Relaxed structures from a DFT study of Rh on C's site in SiC (P63mc)

They can include metastable forms and reference structures, such as a clean host or a free molecule. Learned potentials proposed many of the starting structures, and made any amorphous part.

A periodic cell (C91RhSi92, charge -1), relaxed in r2SCAN:
184
Lattice="1.5389 7.9964 10.0772 10.7724 7.9964 0 -9.2335 10.6619 0" pbc="T T T"
Si -3.081 5.332 0.003
Si 0.001 5.332 0.003
Si 3.079 5.336 0
Si -4.618 7.999 0.004
Si -1.538 7.998 0.002
Si 1.539 8.001 0.001
Si 4.619 7.995 0.004
Si -6.158 10.665 0.003
Si -3.075 10.665 0.003
Si 0.001 10.667 0.003
Si 3.08 10.661 0
Si 6.158 10.658 0.003
Si -4.615 13.328 0.005
Si -1.54 13.333 0.006
Si 1.537 13.332 0.001
Si 4.617 13.325 0.002
C 7.647 8.07 1.829
C 0.042 15.918 1.83
C -3.143 15.957 1.841
C 1.553 2.689 1.885
C -0.001 5.342 1.889
C 3.064 5.34 1.887
C -4.611 7.996 1.891
C -1.54 8 1.889
C 1.534 8.002 1.887
C 4.605 7.991 1.888
C -6.132 10.662 1.89
C -3.071 10.657 1.889
C 0.004 10.666 1.889
C 3.084 10.658 1.887
C 6.155 10.669 1.891
C 9.224 10.716 1.884
C -4.623 13.314 1.891
C -1.55 13.323 1.891
C 1.547 13.32 1.89
C 4.622 13.316 1.889
C 7.685 13.34 1.889
C 3.118 15.957 1.885
Rh 1.087 18.397 2.066
Si -1.547 4.47 2.516
Si 1.54 4.457 2.517
Si -3.079 7.112 2.518
Si 0 7.116 2.515
Si 3.076 7.114 2.514
Si 6.164 7.061 2.53
Si -4.604 9.773 2.519
Si -1.533 9.778 2.515
Si 1.542 9.777 2.513
Si 4.623 9.763 2.515
Si 7.704 9.789 2.51
Si 10.775 9.85 2.543
Si -6.156 12.435 2.52
Si -3.076 12.437 2.517
Si 3.079 12.432 2.515
Si 6.154 12.437 2.518
Si -0.005 12.45 2.515
Si -4.637 15.093 2.498
Si -1.577 15.138 2.532
Si 1.557 15.104 2.51
Si 4.633 15.085 2.518
Si 3.145 17.732 2.545
Si -0.761 17.331 2.815
C 1.54 4.45 4.41
C -0.001 7.114 4.407
C 3.074 7.11 4.409
C -4.609 9.774 4.414
C -1.536 9.778 4.41
C 1.541 9.778 4.407
C 4.617 9.776 4.413
C 7.7 9.776 4.414
C -6.158 12.438 4.417
C -3.081 12.435 4.414
C 0.002 12.443 4.412
C 3.079 12.439 4.41
C 6.156 12.439 4.413
C 9.23 12.449 4.41
C -4.62 15.1 4.4
C -1.542 15.08 4.438
C 1.544 15.109 4.416
C 4.624 15.098 4.413
C 7.695 15.107 4.41
C -3.102 17.78 4.434
C 3.115 17.759 4.448
C 1.548 20.473 4.444
C -0.014 17.762 4.482
Si -0.001 5.336 5.029
Si -1.54 8 5.03
Si 1.54 8.001 5.027
Si 4.605 8.002 5.045
Si -3.076 10.663 5.037
Si 0.003 10.669 5.028
Si 3.081 10.665 5.033
Si 6.157 10.661 5.035
Si 9.233 10.672 5.042
Si -4.618 13.328 5.034
Si -1.542 13.315 5.049
Si 1.541 13.331 5.034
Si 4.617 13.325 5.036
Si 7.693 13.33 5.037
Si -6.15 15.994 5.027
Si -3.08 15.993 5.038
Si 3.087 15.989 5.046
Si 6.156 15.994 5.034
Si 1.555 18.669 5.012
Si 3.086 21.336 5.049
Si 0.002 15.966 5.081
Si -1.563 18.674 5.08
Si 4.631 18.66 5.053
C 1.54 8 6.91
C -3.076 10.663 6.925
C 0.002 10.672 6.912
C 3.08 10.668 6.92
C 6.156 10.662 6.925
C -4.613 13.329 6.926
C -1.538 13.322 6.939
C 1.54 13.329 6.927
C 4.616 13.329 6.923
C 7.694 13.33 6.924
C 10.77 13.325 6.911
C -6.146 15.99 6.911
C -3.079 15.993 6.931
C 3.079 15.992 6.933
C 6.153 15.995 6.918
C 9.228 15.995 6.913
C -4.62 18.662 6.932
C 1.542 18.662 6.921
C 4.623 18.662 6.937
C -0.003 21.326 6.925
C 3.084 21.328 6.932
C 0.002 15.984 6.955
C -1.546 18.665 6.954
Si -0.005 8.895 7.529
Si 3.081 8.892 7.547
Si -7.689 16.873 7.526
Si -1.539 11.548 7.561
Si 1.541 11.552 7.555
Si 4.62 11.554 7.557
Si 7.695 11.55 7.558
Si -3.078 14.216 7.562
Si 0 14.208 7.571
Si 3.078 14.217 7.56
Si 6.154 14.22 7.554
Si 9.236 14.219 7.555
Si -4.618 16.884 7.559
Si -1.542 16.881 7.567
Si 1.542 16.887 7.562
Si 4.619 16.883 7.561
Si 7.689 16.883 7.553
Si 3.079 19.55 7.56
Si 6.159 19.549 7.561
Si -3.085 19.552 7.571
Si 0.004 19.551 7.562
Si 1.538 22.211 7.556
Si 4.62 22.213 7.559
C 3.089 8.897 9.432
C 1.542 11.555 9.45
C 6.15 14.222 9.44
C 9.235 14.219 9.447
C 7.687 16.884 9.438
C 10.763 16.905 9.4
C -1.54 22.207 9.443
C 1.537 22.208 9.441
C 3.093 24.86 9.398
C -1.54 11.553 9.453
C 4.62 11.555 9.451
C -3.079 14.218 9.456
C 0 14.214 9.461
C 3.076 14.219 9.452
C -4.615 16.885 9.453
C -1.539 16.882 9.458
C 1.539 16.885 9.455
C 4.617 16.882 9.453
C -3.079 19.547 9.46
C 0.002 19.549 9.454
C 3.08 19.548 9.455
C 6.159 19.547 9.453
C 4.622 22.21 9.45
Si 1.54 7.998 9.986
Si 0 10.666 10.075
Si 3.081 10.665 10.075
Si 7.681 13.321 10.064
Si 9.24 16.007 10.055
Si 1.554 23.99 10.056
Si 4.619 23.987 10.075

A periodic cell (C91RhSi92, charge +1), relaxed in r2SCAN:
184
Lattice="1.5389 7.9964 10.0772 10.7724 7.9964 0 -9.2335 10.6619 0" pbc="T T T"
Si -1.54 2.686 0.002
Si 1.538 2.687 0.002
Si -3.081 5.337 0.002
Si -0.001 5.338 0.004
Si 3.078 5.338 0.003
Si 6.148 5.328 0.002
Si -4.613 7.994 0.004
Si -1.539 7.998 0.002
Si 1.536 7.999 0
Si 4.608 7.998 0.002
Si 7.675 7.986 0.001
Si -6.139 10.651 0.005
Si -3.072 10.661 0.002
Si 0.002 10.662 0.001
Si 3.077 10.663 0.001
Si 6.157 10.662 0.004
Si -4.618 13.326 0.006
Si -1.544 13.321 0.002
Si 1.539 13.326 0.002
Si 4.622 13.322 0.004
Si -0.02 15.981 0.003
Si 3.096 15.981 0.005
Rh 1.54 18.655 1.55
C 1.566 2.706 1.889
C -0.001 5.339 1.893
C 3.085 5.347 1.891
C -4.615 7.995 1.891
C -1.54 7.999 1.891
C 1.534 8.001 1.89
C 4.6 8.002 1.891
C 7.644 7.998 1.887
C -6.107 10.663 1.893
C -3.063 10.659 1.889
C 0.006 10.663 1.89
C 3.08 10.663 1.891
C 6.159 10.661 1.89
C 9.206 10.704 1.89
C -4.617 13.326 1.893
C -1.548 13.311 1.888
C 1.539 13.325 1.889
C 4.625 13.312 1.889
C 7.685 13.342 1.888
C -0.025 15.947 1.891
C 3.1 15.946 1.891
C -3.085 15.989 1.889
Si -1.556 4.474 2.521
Si 1.552 4.472 2.521
Si -3.079 7.113 2.518
Si -0.001 7.117 2.518
Si 3.07 7.118 2.518
Si 6.121 7.104 2.519
Si -4.583 9.769 2.525
Si -1.53 9.776 2.516
Si 1.541 9.775 2.515
Si 4.618 9.778 2.515
Si 7.688 9.775 2.529
Si -6.15 12.441 2.531
Si -3.08 12.43 2.521
Si -0.001 12.438 2.516
Si 3.079 12.439 2.516
Si 6.159 12.434 2.521
Si -4.619 15.102 2.519
Si -1.562 15.073 2.524
Si 1.538 15.095 2.53
Si 4.637 15.074 2.525
Si 10.772 9.936 2.591
Si -0.145 17.685 2.592
Si 3.222 17.684 2.594
C 1.54 4.447 4.413
C 0 7.112 4.42
C 3.075 7.112 4.42
C -4.61 9.772 4.418
C -1.538 9.776 4.41
C 1.54 9.775 4.418
C 4.618 9.776 4.41
C 7.695 9.77 4.422
C -6.159 12.437 4.423
C -3.08 12.436 4.416
C -0.002 12.444 4.409
C 3.077 12.444 4.409
C 6.156 12.438 4.416
C 9.226 12.443 4.412
C -4.617 15.1 4.411
C -1.546 15.098 4.417
C 1.537 15.106 4.422
C 4.62 15.098 4.418
C 7.691 15.105 4.411
C -3.084 17.767 4.41
C -0.025 17.755 4.453
C 3.101 17.755 4.454
C 1.538 20.462 4.452
Si -0.007 5.329 5.022
Si -1.549 7.998 5.022
Si 1.538 8.001 5.034
Si 4.621 7.999 5.023
Si -3.075 10.662 5.041
Si -0.002 10.673 5.02
Si 3.081 10.673 5.021
Si 6.155 10.664 5.041
Si -4.616 13.325 5.041
Si -1.542 13.324 5.041
Si 1.538 13.327 5.038
Si 4.617 13.325 5.041
Si 7.689 13.331 5.04
Si -6.149 15.99 5.025
Si -3.081 15.991 5.037
Si 6.155 15.992 5.041
Si 1.539 18.657 5.025
Si 9.22 10.672 5.056
Si -0.007 15.976 5.058
Si 3.081 15.976 5.058
Si -1.554 18.66 5.056
Si 4.632 18.66 5.059
Si 3.087 21.333 5.057
C -3.078 10.662 6.93
C -0.006 10.683 6.907
C 3.083 10.683 6.908
C 6.157 10.664 6.93
C -4.614 13.324 6.929
C -1.542 13.331 6.929
C 1.538 13.328 6.928
C 4.618 13.331 6.929
C 7.692 13.329 6.929
C 10.757 13.313 6.907
C -6.141 15.979 6.91
C -3.079 15.994 6.926
C -0.003 15.988 6.937
C 3.076 15.988 6.938
C 6.15 15.994 6.928
C 9.212 15.988 6.908
C -4.598 18.655 6.909
C -1.541 18.658 6.937
C 1.539 18.657 6.919
C 4.621 18.659 6.938
C -0.007 21.323 6.936
C 3.081 21.325 6.938
C 1.538 7.997 6.978
Si -0.066 8.924 7.493
Si 3.142 8.924 7.494
Si -7.695 16.807 7.495
Si -1.549 11.561 7.559
Si 1.538 11.558 7.551
Si 4.626 11.563 7.559
Si 7.693 11.553 7.566
Si -3.08 14.218 7.56
Si -0.001 14.215 7.564
Si 3.077 14.215 7.564
Si 6.154 14.22 7.56
Si 9.227 14.213 7.552
Si -4.611 16.88 7.553
Si -1.539 16.879 7.564
Si 1.537 16.881 7.56
Si 4.613 16.881 7.565
Si 7.679 16.884 7.559
Si 0.003 19.543 7.56
Si 3.077 19.543 7.562
Si 6.156 19.546 7.566
Si -3.067 19.552 7.564
Si 1.534 22.2 7.564
Si 4.624 22.2 7.565
Si 1.537 7.996 9.415
C 3.126 8.913 9.398
C 1.538 11.551 9.45
C 9.232 14.215 9.449
C -4.617 16.882 9.45
C 10.721 16.911 9.397
C 3.077 24.819 9.399
C -1.54 11.555 9.453
C 4.617 11.555 9.454
C -3.079 14.218 9.453
C -0.001 14.216 9.456
C 3.076 14.216 9.457
C 6.155 14.218 9.454
C -1.541 16.881 9.456
C 1.537 16.883 9.454
C 4.614 16.883 9.457
C 7.69 16.881 9.454
C -3.076 19.546 9.457
C 0.001 19.545 9.453
C 3.078 19.548 9.455
C 6.159 19.545 9.458
C -1.543 22.212 9.457
C 1.535 22.209 9.455
C 4.622 22.209 9.456

A periodic cell (C91RhSi92, atomic moments summing to 0.4 μB), relaxed in r2SCAN:
184
Lattice="1.5389 7.9964 10.0772 10.7724 7.9964 0 -9.2335 10.6619 0" pbc="T T T"
Si -3.081 5.333 0.001
Si 0 5.331 0.002
Si -4.618 7.997 0.002
Si -1.539 7.997 0
Si -6.154 10.663 -0.001
Si -3.076 10.662 0
Si 0.002 10.663 -0.001
Si 6.158 10.66 0
Si -4.618 13.327 0.003
Si 4.619 13.324 0.001
C 1.56 2.697 1.884
C -0.001 5.339 1.889
C 3.076 5.342 1.886
C -4.615 7.995 1.889
C -1.541 7.998 1.887
C 1.53 8.001 1.885
C 4.587 8.002 1.882
C 7.624 8.038 1.85
C -6.119 10.664 1.888
C -3.068 10.654 1.887
C 0.004 10.662 1.886
C 3.08 10.661 1.885
C 6.157 10.664 1.89
C 9.216 10.707 1.885
C -4.619 13.321 1.89
C -1.551 13.3 1.883
C 1.543 13.323 1.888
C 4.623 13.314 1.887
C 7.684 13.34 1.887
C 0.002 15.911 1.851
C -3.106 15.978 1.868
C 3.107 15.955 1.885
Rh 1.163 18.44 2.035
Si -1.551 4.47 2.517
Si 1.545 4.463 2.518
Si -3.08 7.112 2.517
Si -0.004 7.114 2.515
Si 3.064 7.114 2.515
Si 6.104 7.097 2.518
Si -4.596 9.77 2.52
Si -1.532 9.774 2.515
Si 1.541 9.776 2.513
Si 4.617 9.776 2.516
Si 7.698 9.786 2.523
Si -6.154 12.438 2.524
Si -3.083 12.425 2.518
Si 0.001 12.438 2.515
Si 3.08 12.435 2.515
Si 6.156 12.436 2.519
Si -4.63 15.097 2.511
Si -1.575 15.066 2.52
Si 1.553 15.099 2.523
Si 4.633 15.081 2.519
Si 10.783 9.889 2.553
Si 3.184 17.719 2.555
Si -0.659 17.389 2.777
C 1.542 4.45 4.411
C -0.002 7.112 4.407
C 3.075 7.111 4.408
C -4.609 9.773 4.414
C -1.536 9.776 4.409
C 1.54 9.777 4.407
C 4.617 9.776 4.411
C 7.698 9.773 4.42
C -6.157 12.438 4.419
C -3.08 12.434 4.413
C 0.001 12.441 4.41
C 3.078 12.44 4.41
C 6.155 12.438 4.414
C 9.228 12.447 4.41
C -4.618 15.101 4.406
C -1.542 15.089 4.422
C 1.541 15.108 4.42
C 4.622 15.098 4.414
C 7.694 15.106 4.41
C -3.092 17.775 4.418
C 3.114 17.757 4.448
C 1.546 20.473 4.446
C -0.026 17.755 4.482
Si -0.003 5.335 5.028
Si -1.542 7.998 5.029
Si 1.537 8 5.028
Si 4.607 8.002 5.038
Si -3.074 10.66 5.039
Si 0.002 10.666 5.029
Si 3.078 10.666 5.031
Si 6.154 10.664 5.039
Si 9.231 10.675 5.048
Si -4.616 13.326 5.038
Si -1.541 13.314 5.044
Si 1.54 13.326 5.038
Si 4.617 13.325 5.038
Si 7.691 13.331 5.037
Si -6.151 15.995 5.03
Si -3.082 15.99 5.039
Si 6.157 15.992 5.036
Si 1.556 18.668 5.013
Si 0.001 15.96 5.084
Si 3.088 15.986 5.051
Si -1.566 18.676 5.083
Si 4.634 18.66 5.055
Si 3.088 21.338 5.053
C 1.538 7.998 6.915
C -3.076 10.661 6.925
C 0 10.67 6.912
C 3.079 10.668 6.917
C 6.154 10.662 6.928
C -4.613 13.328 6.926
C -1.539 13.324 6.932
C 1.539 13.327 6.927
C 4.616 13.328 6.926
C 7.693 13.329 6.925
C 10.769 13.324 6.912
C -6.148 15.99 6.913
C -3.078 15.993 6.927
C 3.078 15.99 6.934
C 6.152 15.994 6.922
C 9.227 15.992 6.913
C -4.616 18.66 6.923
C 1.54 18.659 6.915
C 4.623 18.662 6.937
C -0.004 21.326 6.93
C 3.084 21.328 6.934
C 0 15.983 6.952
C -1.547 18.662 6.952
Si -0.011 8.894 7.527
Si 3.085 8.893 7.536
Si 9.234 14.217 7.549
Si -7.692 16.869 7.526
Si -1.54 11.549 7.558
Si 1.539 11.55 7.554
Si 4.617 11.554 7.557
Si 7.693 11.552 7.559
Si -3.078 14.216 7.56
Si 0 14.206 7.57
Si 3.078 14.215 7.56
Si 6.154 14.219 7.555
Si -4.618 16.883 7.556
Si -1.543 16.879 7.567
Si 1.542 16.884 7.561
Si 4.617 16.883 7.56
Si 7.69 16.882 7.552
Si 0.004 19.548 7.559
Si 3.08 19.549 7.558
Si 6.16 19.548 7.562
Si -3.085 19.552 7.569
Si 1.539 22.211 7.556
Si 4.622 22.213 7.56
C 3.098 8.899 9.422
C 1.54 11.552 9.45
C 6.153 14.219 9.446
C 9.233 14.216 9.447
C 7.688 16.882 9.443
C 10.755 16.9 9.407
C -1.541 22.209 9.449
C 1.537 22.208 9.445
C 3.086 24.854 9.406
C -1.541 11.554 9.451
C 4.619 11.555 9.451
C -3.079 14.218 9.453
C 0 14.213 9.459
C 3.076 14.216 9.453
C -4.616 16.884 9.451
C -1.54 16.88 9.457
C 1.538 16.884 9.453
C 4.614 16.883 9.451
C -3.078 19.548 9.458
C 0.002 19.545 9.451
C 3.079 19.548 9.452
C 6.159 19.546 9.454
C 4.622 22.21 9.451
Si 1.549 8.003 9.945
Si -0.001 10.668 10.072
Si 3.08 10.667 10.073
Si 4.617 13.331 10.076
Si 7.687 13.324 10.066
Si 3.076 15.995 10.075
Si 6.151 15.994 10.072
Si 9.233 15.997 10.052
Si 4.618 18.659 10.075
Si -0.002 21.321 10.073
Si 3.079 21.326 10.075
Si 1.543 23.987 10.054
Si 4.621 23.985 10.073

A periodic cell (C47RhSi48, charge +1), relaxed in HSE06:
96
Lattice="0 0 10.0772 9.2335 5.3309 0 0 10.6619 0" pbc="T T T"
Si 1.537 2.684 0.014
Si 4.611 2.662 0.013
Si -0.001 5.334 0.014
Si 3.076 5.332 0.012
Si 6.139 5.319 0.012
Si 1.554 7.988 0.013
Si 4.619 7.994 0.015
Si 7.695 8.014 0.012
Si 3.092 10.652 0.014
Si 6.156 10.659 0.012
Si 7.676 13.319 0.012
Rh 9.229 5.328 1.527
C 1.557 2.699 1.903
C 4.612 2.662 1.899
C -0.001 5.334 1.901
C 3.074 5.333 1.894
C 6.115 5.329 1.901
C 1.556 7.961 1.9
C 4.619 7.994 1.901
C 7.673 8.028 1.9
C 3.116 10.661 1.903
C 6.154 10.656 1.894
C 7.673 13.292 1.901
Si 3.077 1.777 2.534
Si 4.588 4.434 2.528
Si 1.546 4.469 2.528
Si 3.095 7.087 2.528
Si 6.151 7.107 2.533
Si 4.643 9.766 2.528
Si 7.685 9.798 2.528
Si 6.134 12.418 2.528
Si 9.231 12.436 2.534
Si 7.572 4.371 2.595
Si 9.232 7.245 2.596
Si 1.658 9.703 2.597
C 3.073 1.774 4.427
C 4.606 4.437 4.42
C 1.538 4.452 4.42
C 3.084 7.102 4.42
C 6.157 7.106 4.426
C 4.624 9.767 4.42
C 7.693 9.782 4.42
C 6.145 12.432 4.42
C 9.232 12.441 4.427
C 7.669 4.428 4.463
C 9.232 7.132 4.466
C 1.56 9.761 4.466
Si 1.549 2.685 5.049
Si 4.614 2.663 5.047
Si 3.077 5.331 5.049
Si 6.131 5.331 5.049
Si 9.232 5.33 5.024
Si 1.549 7.977 5.049
Si 4.617 7.994 5.048
Si 7.683 8.015 5.049
Si 3.1 10.661 5.049
Si 6.155 10.661 5.049
Si 9.232 10.663 5.048
Si 7.683 13.306 5.049
C 1.548 2.687 6.927
C 4.617 2.665 6.936
C 3.076 5.33 6.936
C 6.131 5.327 6.927
C 1.552 7.978 6.928
C 4.614 7.996 6.937
C 7.685 8.016 6.928
C 3.101 10.658 6.927
C 6.154 10.66 6.937
C 9.232 10.659 6.937
C 7.679 13.308 6.927
C 0 -0.001 6.981
Si 1.603 0.925 7.504
Si 7.632 6.254 7.503
Si 9.232 14.143 7.504
Si 0 3.557 7.566
Si 3.089 3.562 7.573
Si 6.152 3.551 7.566
Si 1.54 6.206 7.573
Si 4.604 6.224 7.572
Si 3.081 8.883 7.567
Si 6.145 8.892 7.573
Si 7.692 11.536 7.573
Si 4.63 11.555 7.573
Si 0.001 0.001 9.415
C 1.588 0.917 9.411
C 7.647 6.246 9.411
C 0 8.83 9.412
C 0.001 3.554 9.462
C 3.079 3.558 9.465
C 6.154 3.553 9.46
C 1.54 6.217 9.464
C 4.614 6.22 9.464
C 3.079 8.885 9.462
C 6.154 8.886 9.464
C 4.62 11.549 9.465
C 7.694 11.547 9.464

A periodic cell (C47RhSi48, charge -1), relaxed in HSE06:
96
Lattice="0 0 10.0772 9.2335 5.3309 0 0 10.6619 0" pbc="T T T"
Si 0.011 5.341 0.003
Si 3.09 5.337 0.006
Si 4.63 8.002 0.002
Si 6.165 10.67 0.006
C 4.56 2.632 1.84
C 6.12 5.406 1.831
C 7.74 13.255 1.832
C 1.543 2.691 1.883
C 0.015 5.335 1.889
C 3.084 5.325 1.887
C 1.586 7.966 1.882
C 4.629 8.008 1.888
C 7.691 8.053 1.88
C 3.099 10.652 1.883
C 6.15 10.67 1.887
Rh 8.777 5.07 2.068
Si 3.06 1.767 2.499
Si 0.005 1.854 2.53
Si 4.633 4.397 2.524
Si 1.55 4.457 2.511
Si 0.029 7.114 2.505
Si 3.11 7.088 2.511
Si 6.175 7.13 2.505
Si 1.606 9.741 2.531
Si 4.633 9.777 2.511
Si 7.693 9.812 2.511
Si 6.124 12.474 2.524
Si 6.946 4.009 2.816
C 0.02 1.818 4.432
C 3.086 1.782 4.404
C 1.548 4.454 4.409
C 4.606 4.458 4.426
C 0.018 7.119 4.409
C 3.098 7.11 4.407
C 6.175 7.118 4.409
C 1.584 9.77 4.433
C 4.631 9.775 4.409
C 7.706 9.79 4.408
C 6.164 12.422 4.426
C 7.695 4.443 4.475
Si 0.029 0.017 4.998
Si 1.559 2.684 5.038
Si 4.63 2.673 5.032
Si 0.013 5.34 5.029
Si 3.079 5.344 5.042
Si 1.565 7.999 5.031
Si 4.631 8.003 5.029
Si 7.71 8.018 5.031
Si 3.103 10.67 5.038
Si 6.167 10.656 5.042
Si 6.144 5.353 5.07
Si 7.707 13.306 5.07
C 0.015 0.009 6.902
C 1.556 2.678 6.923
C 4.629 2.672 6.924
C 0.012 5.338 6.92
C 3.082 5.342 6.928
C 6.156 5.344 6.94
C 1.559 7.998 6.915
C 4.629 8.004 6.919
C 7.705 8.013 6.915
C 3.097 10.671 6.923
C 6.168 10.661 6.928
C 7.706 13.321 6.94
Si 1.559 0.9 7.541
Si 7.708 6.237 7.532
Si 0.022 8.888 7.532
Si 0.014 3.562 7.553
Si 3.091 3.567 7.556
Si 6.167 3.56 7.562
Si 1.549 6.226 7.56
Si 4.617 6.233 7.563
Si 3.092 8.893 7.553
Si 6.166 8.89 7.56
Si 7.706 11.544 7.564
Si 4.634 11.555 7.556
C 1.568 0.906 9.43
C 0.013 3.564 9.447
C 3.087 3.568 9.44
C 1.55 6.223 9.449
C 4.621 6.231 9.445
C 7.702 6.248 9.406
C 0.028 8.878 9.407
C 3.093 8.892 9.447
C 6.165 8.894 9.449
C 7.706 11.548 9.445
C 4.633 11.552 9.441
C 6.168 3.561 9.453
Si 0.019 0.012 9.997
Si 1.552 2.677 10.073
Si 4.612 2.663 10.065
Si 6.174 5.35 10.057
Si 1.554 7.999 10.073
Si 7.704 8.01 10.072
Si 3.093 10.668 10.073
Si 7.721 13.333 10.058

A periodic cell (C47RhSi48, net moment 1 μB), relaxed in HSE06:
96
Lattice="0 0 10.0772 9.2335 5.3309 0 0 10.6619 0" pbc="T T T"
Si 0.009 5.337 -0.001
C 1.559 2.697 1.88
C 4.602 2.656 1.87
C 0.005 5.337 1.888
C 3.06 5.341 1.877
C 6.096 5.372 1.852
C 1.569 7.972 1.881
C 4.626 7.997 1.887
C 7.688 8.033 1.88
C 6.153 10.64 1.877
C 3.115 10.663 1.88
C 7.7 13.253 1.853
Rh 8.843 5.105 2.039
Si 3.074 1.775 2.512
Si 0.02 1.877 2.538
Si 4.567 4.434 2.513
Si 1.54 4.461 2.513
Si 0.019 7.111 2.519
Si 3.097 7.097 2.513
Si 6.168 7.121 2.519
Si 1.637 9.74 2.538
Si 4.633 9.765 2.513
Si 7.695 9.794 2.513
Si 6.124 12.399 2.513
Si 7.048 14.73 2.777
C 0.018 1.817 4.432
C 3.087 1.782 4.409
C 1.547 4.454 4.408
C 4.614 4.452 4.412
C 0.014 7.118 4.415
C 3.094 7.109 4.407
C 6.171 7.114 4.415
C 1.583 9.769 4.432
C 4.632 9.774 4.407
C 7.704 9.786 4.407
C 6.163 12.43 4.412
C 7.681 4.434 4.476
Si 0.029 0.016 5.002
Si 1.558 2.684 5.042
Si 0.011 5.337 5.034
Si 3.079 5.341 5.039
Si 1.562 7.998 5.038
Si 4.628 8.002 5.033
Si 7.707 8.015 5.038
Si 3.105 10.668 5.042
Si 6.166 10.657 5.04
Si 4.627 13.332 5.034
Si 6.138 5.352 5.073
Si 7.706 13.3 5.074
C 0.011 0.007 6.904
C 1.556 2.679 6.922
C 4.629 2.671 6.922
C 0.011 5.335 6.921
C 3.084 5.338 6.925
C 6.153 5.34 6.939
C 1.556 7.996 6.918
C 4.626 8.002 6.921
C 7.703 8.01 6.918
C 3.099 10.669 6.922
C 6.166 10.663 6.925
C 7.703 13.319 6.939
Si 7.701 6.234 7.533
Si 0.018 8.882 7.532
Si 1.562 11.563 7.532
Si 0.013 3.56 7.554
Si 3.092 3.563 7.556
Si 1.547 6.223 7.557
Si 4.616 6.232 7.562
Si 3.09 8.892 7.554
Si 6.164 8.889 7.556
Si 7.706 11.542 7.563
Si 4.633 11.556 7.556
Si 6.165 14.22 7.559
C 1.572 0.907 9.42
C 0.011 3.561 9.449
C 3.09 3.564 9.446
C 1.547 6.223 9.447
C 4.621 6.227 9.448
C 7.694 6.24 9.414
C 0.019 8.874 9.413
C 3.09 8.89 9.449
C 6.163 8.889 9.446
C 7.704 11.549 9.448
C 4.633 11.555 9.446
C 6.165 14.22 9.452
Si 0.027 0.015 9.962
Si 1.551 2.676 10.069
Si 4.619 2.666 10.068
Si 3.083 5.338 10.07
Si 6.166 5.339 10.054
Si 1.552 7.998 10.069
Si 4.627 8 10.076
Si 7.703 8.006 10.069
Si 3.093 10.667 10.068
Si 6.164 10.662 10.07
Si 7.709 13.331 10.055

A periodic cell (C47RhSi48, charge +1), relaxed in DD-RSH-CAM:
96
Lattice="0 0 10.0772 9.2335 5.3309 0 0 10.6619 0" pbc="T T T"
Si 1.536 2.683 0.013
Si 4.612 2.662 0.013
Si 3.076 5.332 0.011
Si 6.14 5.319 0.012
Si 1.554 7.989 0.012
Si 4.62 7.994 0.013
Si 7.696 8.013 0.011
Si 3.092 10.65 0.013
Si 6.155 10.66 0.011
Si 9.232 10.666 0.013
Si 7.676 13.319 0.012
Rh 0.001 0 1.533
C 1.559 2.699 1.902
C 4.612 2.663 1.899
C -0.001 5.333 1.899
C 3.073 5.333 1.894
C 6.115 5.331 1.901
C 1.555 7.96 1.9
C 4.618 7.994 1.899
C 7.671 8.028 1.899
C 3.117 10.662 1.902
C 6.154 10.656 1.894
C 7.674 13.292 1.901
Si 3.078 1.777 2.535
Si 4.589 4.434 2.529
Si 1.544 4.469 2.529
Si 3.094 7.088 2.529
Si 6.15 7.108 2.533
Si 4.642 9.765 2.529
Si 7.686 9.797 2.529
Si 6.134 12.419 2.529
Si 9.23 12.434 2.534
Si 7.573 4.372 2.595
Si 9.232 7.249 2.597
Si 1.661 9.701 2.597
C 3.073 1.774 4.427
C 4.605 4.437 4.421
C 1.538 4.452 4.421
C 3.084 7.101 4.421
C 6.157 7.105 4.426
C 4.624 9.768 4.421
C 7.692 9.782 4.421
C 6.145 12.432 4.421
C 9.232 12.441 4.426
C 7.67 4.428 4.463
C 9.232 7.132 4.466
C 1.559 9.76 4.466
Si -0.001 -0.001 5.025
Si 1.55 2.685 5.048
Si 4.613 2.663 5.048
Si 3.076 5.33 5.049
Si 6.131 5.33 5.048
Si 1.549 7.976 5.048
Si 4.618 7.994 5.047
Si 7.682 8.015 5.048
Si 3.1 10.661 5.048
Si 6.155 10.66 5.049
Si 9.232 10.663 5.047
Si 7.682 13.306 5.048
C 1.546 2.686 6.927
C 4.616 2.665 6.937
C 3.077 5.33 6.937
C 6.132 5.326 6.927
C 1.552 7.978 6.928
C 4.615 7.996 6.936
C 7.686 8.017 6.927
C 3.1 10.657 6.927
C 6.154 10.661 6.937
C 9.232 10.66 6.937
C 7.679 13.309 6.927
C -0.001 -0.001 6.982
Si 1.602 0.924 7.504
Si 7.633 6.254 7.503
Si 0 8.813 7.503
Si 0 3.559 7.566
Si 3.087 3.562 7.572
Si 6.151 3.551 7.566
Si 1.541 6.206 7.572
Si 4.604 6.223 7.572
Si 3.082 8.882 7.566
Si 6.146 8.892 7.572
Si 7.692 11.537 7.572
Si 4.629 11.554 7.572
Si 0 0 9.413
C 1.587 0.916 9.412
C 7.647 6.246 9.411
C -0.001 8.831 9.412
C 0 3.555 9.461
C 3.079 3.557 9.465
C 6.154 3.553 9.46
C 1.54 6.218 9.464
C 4.614 6.22 9.464
C 3.079 8.884 9.462
C 6.155 8.886 9.463
C 4.619 11.55 9.465
C 7.694 11.548 9.464
